Relaxed structures from a DFT study of Mn on W's site at the 1/2⟨111⟩ screw dislocation in W (Im-3m)

They can include metastable forms and reference structures, such as a clean host or a free molecule. Learned potentials proposed many of the starting structures, and made any amorphous part.

The defect in the dipole's cell (MnW692, net moment 1.9 μB), relaxed in PBEsol with the first 510 atoms held:
693
Lattice="27.0911 -24.573 1.3645 27.0911 24.573 -1.3645 0 0 8.1959" pbc="T T T"
W 27.739 21.22 -1.048
W 14.846 12.286 -0.56
W 38.057 12.286 -0.622
W 18.725 10.058 -0.394
W 34.188 10.056 -0.444
W 18.725 14.513 -0.394
W 34.188 14.516 -0.444
W 18.73 5.598 -0.292
W 22.596 7.825 -0.271
W 30.321 7.82 -0.297
W 26.46 10.053 -0.285
W 22.595 12.285 -0.315
W 30.324 12.285 -0.341
W 26.46 14.517 -0.285
W 22.596 16.746 -0.27
W 30.321 16.75 -0.297
W 30.312 3.35 -0.165
W 26.457 5.587 -0.202
W 26.457 18.983 -0.201
W 30.312 21.222 -0.164
W 18.73 1.13 -0.056
W 9.648 3.382 -0.082
W 22.593 3.359 -0.137
W 44.512 5.593 -0.102
W 26.447 1.117 -0.048
W 26.448 23.455 -0.047
W 40.648 3.377 0.072
W 9.663 7.834 0.073
W 34.16 -3.37 0.227
W 14.889 -1.138 0.218
W 38.027 -1.144 0.23
W 40.638 7.83 0.151
W 47.11 -3.366 0.29
W 13.558 5.616 0.33
W 13.552 10.061 0.293
W 4.501 -1.111 0.377
W 43.255 -1.134 0.372
W 50.966 -1.122 0.412
W 36.764 5.599 0.416
W 36.767 10.057 0.356
W 36.767 14.515 0.355
W 14.84 -5.6 0.491
W 8.349 1.134 0.536
W 47.103 1.11 0.531
W 17.436 7.83 0.506
W 32.897 7.823 0.546
W 17.432 12.285 0.46
W 32.9 12.285 0.502
W 32.897 16.749 0.546
W 38.052 -10.062 0.614
W 38.046 -5.617 0.577
W 4.494 3.365 0.618
W 21.306 10.056 0.584
W 29.036 10.053 0.603
W 25.172 12.285 0.616
W 21.306 14.514 0.584
W 29.035 14.518 0.603
W 13.577 1.143 0.677
W 36.715 1.137 0.689
W 17.444 3.369 0.681
W 32.885 3.353 0.693
W 21.307 5.595 0.679
W 29.031 5.586 0.688
W 25.172 7.822 0.658
W 25.172 16.748 0.659
W 21.307 18.976 0.68
W 29.031 18.985 0.689
W 10.966 -7.831 0.756
W 41.941 -7.835 0.835
W 10.956 -3.378 0.835
W 25.167 3.355 0.781
W 43.236 3.365 0.773
W 25.166 21.217 0.783
W 21.302 1.125 0.865
W 29.02 1.113 0.852
W 8.365 5.604 0.854
W 43.219 7.826 0.924
W 7.092 -5.594 1.009
W 41.956 -3.383 0.989
W 17.446 -1.116 1.026
W 32.874 -1.131 0.963
W 45.821 -5.601 1.074
W 39.346 1.143 1.141
W 12.257 3.415 1.137
W 39.347 5.603 1.138
W 12.257 7.837 1.137
W 39.348 10.059 1.138
W 32.874 -18.973 1.198
W 49.684 -3.36 1.23
W 7.067 -1.116 1.246
W 36.739 -3.383 1.285
W 45.821 -1.131 1.311
W 16.141 10.059 1.327
W 35.477 12.286 1.317
W 16.141 14.512 1.328
W 36.754 -7.834 1.438
W 13.556 -3.378 1.437
W 3.211 1.126 1.408
W 49.675 1.114 1.422
W 16.149 5.603 1.419
W 35.477 7.826 1.351
W 35.476 16.746 1.351
W 13.547 -12.287 1.528
W 36.758 -12.287 1.467
W 13.547 -7.831 1.515
W 35.459 3.365 1.501
W 20.017 7.828 1.501
W 23.884 10.054 1.53
W 31.611 10.053 1.461
W 20.015 12.285 1.454
W 27.748 12.285 1.518
W 23.884 14.516 1.531
W 31.611 14.518 1.461
W 20.017 16.743 1.502
W 10.935 1.141 1.594
W 41.98 1.137 1.584
W 7.069 3.37 1.591
W 45.81 3.354 1.582
W 23.882 5.591 1.617
W 31.605 5.588 1.551
W 27.747 7.82 1.56
W 27.747 16.75 1.561
W 23.882 18.98 1.618
W 31.605 18.983 1.552
W 40.643 -10.062 1.658
W 40.648 -5.617 1.696
W 16.163 1.133 1.737
W 31.592 1.111 1.744
W 20.019 3.365 1.655
W 27.739 3.351 1.683
W 27.739 21.22 1.684
W 9.673 -5.6 1.781
W 23.876 1.121 1.778
W 27.728 -23.452 1.859
W 44.527 -7.831 1.871
W 35.441 -1.134 1.903
W 10.956 5.617 1.943
W 41.931 5.599 1.859
W 41.928 10.058 1.919
W 23.865 -21.221 1.955
W 44.535 -3.37 2.048
W 40.669 -1.142 2.046
W 5.793 -3.355 2.058
W 16.145 -3.365 2.138
W 9.624 -1.138 2.056
W 38.057 7.83 2.124
W 38.057 12.286 2.11
W 35.455 -5.603 2.22
W 1.929 -1.114 2.218
W 48.393 -1.127 2.232
W 38.048 3.378 2.202
W 14.85 7.834 2.201
W 14.846 12.286 2.172
W 35.463 -14.513 2.311
W 5.783 1.13 2.329
W 52.247 1.117 2.321
W 18.725 10.058 2.338
W 34.188 10.056 2.288
W 18.725 14.513 2.338
W 34.188 14.516 2.288
W 44.537 1.116 2.394
W 14.865 3.382 2.354
W 48.383 3.351 2.439
W 18.73 5.598 2.44
W 34.182 5.592 2.377
W 30.321 7.82 2.435
W 26.46 10.053 2.447
W 22.595 12.285 2.417
W 30.324 12.285 2.391
W 26.46 14.517 2.447
W 30.321 16.75 2.435
W 39.348 -12.287 2.501
W 12.256 -10.059 2.502
W 39.347 -7.838 2.502
W 12.257 -5.603 2.502
W 39.347 -3.416 2.502
W 12.258 -1.144 2.499
W 26.457 5.587 2.53
W 22.596 7.825 2.461
W 22.596 16.746 2.462
W 26.457 18.983 2.531
W 34.158 1.115 2.613
W 9.648 3.382 2.65
W 22.593 3.359 2.595
W 30.312 3.35 2.567
W 44.512 5.593 2.63
W 30.312 21.222 2.568
W 18.73 1.13 2.676
W 26.447 1.117 2.684
W 26.448 23.455 2.685
W 43.239 -5.604 2.786
W 40.648 3.377 2.804
W 9.663 7.834 2.805
W 26.437 -21.217 2.856
W 8.368 -3.366 2.867
W 40.638 7.83 2.883
W 34.16 -3.37 2.959
W 47.11 -3.366 3.022
W 14.889 -1.138 2.95
W 38.027 -1.144 2.962
W 13.552 10.061 3.025
W 34.168 -16.743 3.132
W 4.501 -1.111 3.109
W 43.255 -1.134 3.104
W 50.966 -1.122 3.144
W 13.558 5.616 3.062
W 36.764 5.599 3.148
W 36.767 10.057 3.088
W 36.767 14.515 3.087
W 14.84 -5.6 3.223
W 17.436 7.83 3.238
W 17.432 12.285 3.192
W 32.9 12.285 3.234
W 38.052 -14.512 3.345
W 38.052 -10.062 3.346
W 38.046 -5.617 3.309
W 8.349 1.134 3.268
W 47.103 1.11 3.263
W 32.897 7.823 3.278
W 21.306 10.056 3.316
W 29.036 10.053 3.335
W 25.172 12.285 3.348
W 21.306 14.514 3.316
W 29.035 14.518 3.335
W 32.897 16.749 3.278
W 13.577 1.143 3.409
W 36.715 1.138 3.421
W 4.494 3.365 3.35
W 17.444 3.369 3.413
W 32.885 3.353 3.425
W 21.307 5.595 3.411
W 29.031 5.586 3.42
W 25.172 7.822 3.39
W 25.172 16.748 3.391
W 21.307 18.976 3.412
W 29.031 18.985 3.421
W 10.966 -7.831 3.488
W 25.167 3.355 3.513
W 43.236 3.365 3.505
W 25.166 21.217 3.515
W 41.941 -7.835 3.567
W 10.956 -3.378 3.567
W 21.302 1.125 3.597
W 29.02 1.113 3.584
W 8.365 5.604 3.586
W 7.092 -5.594 3.741
W 41.956 -3.383 3.721
W 32.874 -1.131 3.695
W 43.219 7.826 3.656
W 29.011 -21.213 3.774
W 45.821 -5.601 3.806
W 17.446 -1.116 3.758
W 32.874 -18.973 3.93
W 39.346 1.143 3.873
W 12.257 3.415 3.869
W 39.347 5.603 3.87
W 12.257 7.837 3.869
W 39.348 10.059 3.87
W 36.739 -3.383 4.017
W 49.684 -3.36 3.962
W 7.067 -1.116 3.978
W 45.821 -1.131 4.042
W 35.477 12.286 4.049
W 3.211 1.126 4.14
W 35.477 7.826 4.083
W 16.141 10.059 4.059
W 16.141 14.512 4.06
W 35.476 16.746 4.083
W 36.758 -12.287 4.199
W 13.547 -7.831 4.247
W 36.754 -7.834 4.17
W 13.556 -3.378 4.169
W 49.675 1.114 4.154
W 35.459 3.365 4.233
W 16.149 5.603 4.151
W 20.017 7.828 4.233
W 31.611 10.053 4.193
W 20.015 12.285 4.186
W 31.611 14.518 4.193
W 20.017 16.743 4.234
W 13.547 -12.287 4.26
W 10.935 1.141 4.326
W 41.98 1.137 4.316
W 7.069 3.37 4.323
W 45.811 3.354 4.314
W 23.882 5.591 4.349
W 31.605 5.588 4.283
W 27.747 7.82 4.292
W 23.884 10.054 4.262
W 27.748 12.285 4.25
W 23.884 14.516 4.263
W 27.747 16.75 4.293
W 31.605 18.983 4.283
W 40.643 -10.062 4.39
W 40.648 -5.617 4.428
W 20.019 3.365 4.387
W 27.739 3.351 4.415
W 23.882 18.98 4.35
W 27.739 21.22 4.416
W 9.673 -5.6 4.513
W 16.163 1.133 4.469
W 23.876 1.121 4.51
W 31.592 1.111 4.475
W 27.728 -23.452 4.591
W 44.527 -7.831 4.603
W 35.441 -1.134 4.635
W 41.931 5.599 4.591
W 23.865 -21.221 4.687
W 10.956 5.617 4.675
W 41.928 10.058 4.651
W 5.793 -3.355 4.79
W 44.535 -3.37 4.78
W 9.624 -1.138 4.788
W 40.669 -1.142 4.778
W 38.057 12.286 4.842
W 16.145 -3.365 4.87
W 38.048 3.378 4.934
W 14.85 7.834 4.933
W 38.057 7.83 4.856
W 14.846 12.286 4.904
W 35.463 -14.513 5.043
W 35.455 -5.603 4.952
W 1.929 -1.114 4.95
W 48.393 -1.127 4.964
W 34.188 10.056 5.02
W 34.188 14.516 5.02
W 5.783 1.13 5.061
W 44.537 1.116 5.126
W 52.247 1.117 5.053
W 14.865 3.382 5.086
W 34.182 5.592 5.109
W 18.725 10.058 5.07
W 22.595 12.285 5.149
W 30.324 12.285 5.123
W 18.725 14.513 5.07
W 39.348 -12.287 5.233
W 12.256 -10.059 5.234
W 39.347 -7.838 5.234
W 12.257 -5.603 5.234
W 39.347 -3.416 5.234
W 12.258 -1.144 5.231
W 48.383 3.351 5.171
W 18.73 5.598 5.172
W 22.596 7.825 5.193
W 30.321 7.82 5.167
W 26.46 10.053 5.179
W 26.46 14.517 5.179
W 22.596 16.746 5.194
W 30.321 16.75 5.167
W 34.158 1.115 5.345
W 22.593 3.359 5.327
W 30.312 3.35 5.299
W 26.457 5.587 5.262
W 26.457 18.983 5.263
W 30.312 21.222 5.3
W 18.73 1.13 5.408
W 26.447 1.117 5.416
W 9.648 3.382 5.382
W 44.512 5.593 5.362
W 26.448 23.455 5.417
W 43.239 -5.604 5.518
W 40.648 3.377 5.536
W 9.663 7.834 5.537
W 26.437 -21.217 5.588
W 8.368 -3.366 5.599
W 40.638 7.83 5.615
W 34.16 -3.37 5.691
W 14.889 -1.138 5.682
W 38.027 -1.144 5.694
W 47.11 -3.366 5.754
W 4.501 -1.111 5.841
W 43.255 -1.134 5.836
W 13.558 5.616 5.794
W 13.552 10.061 5.757
W 36.767 10.057 5.819
W 36.767 14.515 5.819
W 34.168 -16.743 5.864
W 50.966 -1.122 5.876
W 36.764 5.599 5.88
W 17.432 12.285 5.924
W 14.84 -5.6 5.955
W 38.046 -5.617 6.041
W 8.349 1.134 6
W 47.103 1.11 5.995
W 17.436 7.83 5.97
W 32.897 7.823 6.01
W 21.306 10.056 6.048
W 32.9 12.285 5.966
W 21.306 14.514 6.048
W 32.897 16.749 6.01
W 38.052 -14.512 6.077
W 38.052 -10.062 6.078
W 13.577 1.143 6.141
W 4.494 3.365 6.082
W 17.444 3.369 6.145
W 21.307 5.595 6.143
W 25.172 7.822 6.122
W 29.036 10.053 6.067
W 25.172 12.285 6.08
W 29.035 14.518 6.067
W 25.172 16.748 6.123
W 21.307 18.976 6.144
W 10.966 -7.831 6.22
W 36.715 1.138 6.153
W 25.167 3.355 6.245
W 32.885 3.353 6.157
W 43.236 3.365 6.237
W 29.031 5.586 6.152
W 29.031 18.985 6.153
W 25.166 21.217 6.247
W 41.941 -7.835 6.299
W 10.956 -3.378 6.299
W 21.302 1.125 6.329
W 29.02 1.113 6.316
W 8.365 5.604 6.318
W 32.874 -1.131 6.427
W 43.219 7.826 6.388
W 29.011 -21.213 6.506
W 7.092 -5.594 6.473
W 45.821 -5.601 6.538
W 41.956 -3.383 6.453
W 17.446 -1.116 6.49
W 39.346 1.143 6.604
W 12.257 3.415 6.601
W 39.347 5.603 6.602
W 12.257 7.837 6.601
W 39.348 10.059 6.602
W 32.874 -18.973 6.662
W 36.739 -3.383 6.749
W 49.684 -3.36 6.693
W 7.067 -1.116 6.71
W 45.821 -1.131 6.774
W 35.477 7.826 6.815
W 16.141 10.059 6.791
W 35.477 12.286 6.781
W 16.141 14.512 6.792
W 35.476 16.746 6.815
W 36.758 -12.287 6.931
W 36.754 -7.834 6.902
W 13.556 -3.378 6.901
W 3.211 1.126 6.872
W 49.675 1.114 6.886
W 16.149 5.603 6.883
W 31.611 10.053 6.925
W 20.015 12.285 6.918
W 31.611 14.518 6.926
W 13.547 -12.287 6.992
W 13.547 -7.831 6.979
W 41.98 1.137 7.048
W 35.459 3.365 6.965
W 45.81 3.354 7.046
W 31.605 5.588 7.015
W 20.017 7.828 6.965
W 27.747 7.82 7.024
W 23.884 10.054 6.994
W 27.748 12.285 6.982
W 23.884 14.516 6.995
W 20.017 16.743 6.966
W 27.747 16.75 7.025
W 31.605 18.983 7.016
W 40.643 -10.062 7.122
W 10.935 1.141 7.058
W 7.069 3.37 7.055
W 20.019 3.365 7.119
W 27.739 3.351 7.147
W 23.882 5.591 7.081
W 23.882 18.98 7.082
W 9.673 -5.6 7.245
W 40.648 -5.617 7.16
W 16.163 1.133 7.201
W 23.876 1.121 7.242
W 31.592 1.111 7.208
W 27.728 -23.452 7.323
W 44.527 -7.831 7.335
W 41.931 5.599 7.323
W 23.865 -21.221 7.419
W 35.441 -1.134 7.367
W 10.956 5.617 7.407
W 41.928 10.058 7.383
W 5.793 -3.355 7.522
W 44.535 -3.37 7.512
W 9.624 -1.138 7.52
W 40.669 -1.142 7.51
W 16.145 -3.365 7.602
W 38.057 7.83 7.588
W 35.455 -5.603 7.684
W 1.929 -1.114 7.682
W 48.393 -1.127 7.696
W 38.048 3.378 7.666
W 14.85 7.834 7.665
W 35.463 -14.513 7.775
W 5.783 1.13 7.793
W 52.247 1.117 7.785
W 14.865 3.382 7.819
W 34.182 5.592 7.841
W 44.537 1.116 7.858
W 48.383 3.351 7.903
W 39.348 -12.287 7.966
W 12.256 -10.059 7.966
W 39.347 -7.838 7.966
W 12.257 -5.603 7.966
W 39.347 -3.416 7.966
W 12.258 -1.144 7.963
W 34.158 1.115 8.077
W 43.239 -5.604 8.25
W 26.437 -21.217 8.32
W 8.368 -3.366 8.331
W 34.168 -16.743 8.596
W 38.052 -14.512 8.809
W 29.011 -21.213 9.238
W 18.72 -3.355 0.215
W 47.091 5.591 0.723
W 29.01 -3.362 1.044
W 25.157 -1.12 0.955
W 25.147 -18.982 1.108
W 25.147 -5.598 1.108
W 21.294 -3.354 1.072
W 21.285 -16.748 1.204
W 29.007 -16.744 1.178
W 25.144 -14.507 1.192
W 21.289 -12.28 1.248
W 29.001 -12.281 1.223
Mn 25.145 -10.054 1.192
W 21.291 -7.826 1.204
W 29 -7.831 1.177
W 32.872 -5.6 1.199
W 32.877 -14.513 1.301
W 32.876 -10.059 1.301
W 17.423 -5.593 1.262
W 17.418 -14.516 1.351
W 17.419 -10.056 1.35
W 20.013 -1.113 1.896
W 27.728 -1.123 1.861
W 27.721 -18.979 2.021
W 27.718 -5.597 2.021
W 23.866 -3.357 1.955
W 31.584 -3.367 1.984
W 23.859 -16.746 2.078
W 31.586 -16.743 2.137
W 27.717 -14.511 2.109
W 23.865 -12.268 2.116
W 27.7 -10.055 2.102
W 23.866 -7.839 2.072
W 31.582 -7.83 2.137
W 20.002 -5.592 2.087
W 19.997 -14.515 2.177
W 31.585 -12.284 2.185
W 19.999 -10.054 2.178
W 16.129 -12.286 2.321
W 35.462 -10.06 2.311
W 16.13 -7.827 2.288
W 22.585 -1.115 2.787
W 30.302 -1.127 2.774
W 22.576 -5.592 2.95
W 18.72 -3.355 2.947
W 26.437 -3.36 2.857
W 22.574 -18.984 2.951
W 30.296 -18.975 2.96
W 26.432 -16.745 2.98
W 22.571 -14.513 3.036
W 26.422 -12.268 3.013
W 22.588 -10.053 3.026
W 26.42 -7.843 2.968
W 30.294 -5.599 2.959
W 18.708 -16.749 3.094
W 30.295 -14.513 3.055
W 18.708 -12.285 3.137
W 30.292 -10.057 3.054
W 18.71 -7.824 3.093
W 34.167 -7.831 3.134
W 34.171 -12.286 3.179
W 14.839 -10.058 3.283
W 47.091 5.591 3.455
W 25.157 -1.12 3.687
W 25.147 -18.982 3.84
W 25.147 -5.595 3.839
W 21.294 -3.355 3.803
W 29.009 -3.362 3.776
W 21.285 -16.747 3.936
W 29.007 -16.744 3.91
W 25.144 -14.511 3.924
W 25.144 -10.054 3.907
W 21.287 -7.824 3.936
W 29.003 -7.829 3.908
W 32.872 -5.6 3.931
W 32.877 -14.513 4.033
W 21.285 -12.282 3.98
W 29.005 -12.283 3.954
W 32.875 -10.059 4.033
W 17.423 -5.593 3.994
W 17.418 -14.515 4.083
W 17.419 -10.056 4.083
W 20.013 -1.113 4.628
W 27.728 -1.124 4.593
W 23.866 -3.355 4.687
W 31.584 -3.367 4.716
W 27.721 -18.978 4.754
W 23.858 -16.747 4.811
W 27.715 -14.509 4.84
W 27.712 -10.055 4.837
W 23.861 -7.828 4.807
W 20.001 -5.59 4.819
W 27.717 -5.6 4.751
W 31.585 -16.742 4.87
W 19.996 -14.516 4.91
W 23.859 -12.279 4.851
W 31.586 -12.285 4.917
W 20.001 -10.054 4.909
W 31.584 -7.829 4.87
W 35.462 -10.06 5.043
W 16.13 -7.827 5.02
W 16.129 -12.286 5.054
W 22.585 -1.116 5.519
W 30.302 -1.127 5.506
W 26.437 -3.359 5.589
W 22.574 -18.984 5.683
W 30.296 -18.975 5.692
W 26.432 -16.745 5.712
W 26.429 -7.829 5.714
W 22.577 -5.594 5.683
W 30.294 -5.598 5.692
W 18.721 -3.355 5.678
W 18.708 -16.748 5.825
W 22.573 -14.51 5.77
W 30.295 -14.513 5.787
W 26.428 -12.279 5.759
W 22.576 -10.053 5.771
W 30.289 -10.057 5.788
W 18.71 -7.824 5.825
W 18.708 -12.285 5.87
W 34.17 -12.286 5.911
W 34.166 -7.831 5.865
W 14.839 -10.058 6.015
W 47.091 5.591 6.187
W 25.157 -1.12 6.419
W 21.293 -3.353 6.535
W 29.009 -3.363 6.508
W 25.147 -18.982 6.572
W 29.006 -16.743 6.642
W 29.003 -7.829 6.642
W 25.147 -5.594 6.572
W 21.285 -16.748 6.668
W 25.143 -14.511 6.657
W 21.285 -12.283 6.713
W 29.005 -12.283 6.687
W 25.144 -10.053 6.673
W 21.288 -7.823 6.669
W 17.423 -5.594 6.727
W 32.872 -5.6 6.663
W 17.418 -14.515 6.815
W 32.877 -14.513 6.765
W 17.421 -10.056 6.815
W 32.876 -10.059 6.765
W 27.728 -1.123 7.325
W 23.866 -3.356 7.419
W 31.584 -3.366 7.448
W 20.013 -1.113 7.36
W 27.721 -18.979 7.485
W 23.858 -16.747 7.543
W 27.719 -5.596 7.486
W 31.586 -16.743 7.601
W 19.996 -14.516 7.642
W 27.717 -14.511 7.573
W 23.867 -12.265 7.598
W 31.586 -12.285 7.649
W 20 -10.054 7.643
W 27.699 -10.055 7.584
W 23.866 -7.837 7.553
W 31.583 -7.83 7.602
W 20.002 -5.591 7.551
W 16.128 -12.286 7.786
W 35.462 -10.06 7.775
W 16.129 -7.827 7.752
W 30.302 -1.127 8.238
W 26.436 -3.36 8.322
W 22.585 -1.116 8.251
W 22.574 -18.984 8.415
W 30.296 -18.975 8.424
W 26.431 -16.744 8.445
W 26.422 -7.838 8.45
W 22.576 -5.591 8.414
W 30.293 -5.599 8.424
W 22.572 -14.513 8.5
W 30.295 -14.512 8.519
W 26.422 -12.268 8.494
W 22.59 -10.052 8.506
W 30.292 -10.057 8.519
W 18.708 -16.748 8.557
W 18.709 -12.284 8.602
W 34.17 -12.286 8.643
W 18.711 -7.824 8.557
W 34.166 -7.831 8.598
W 14.839 -10.058 8.747
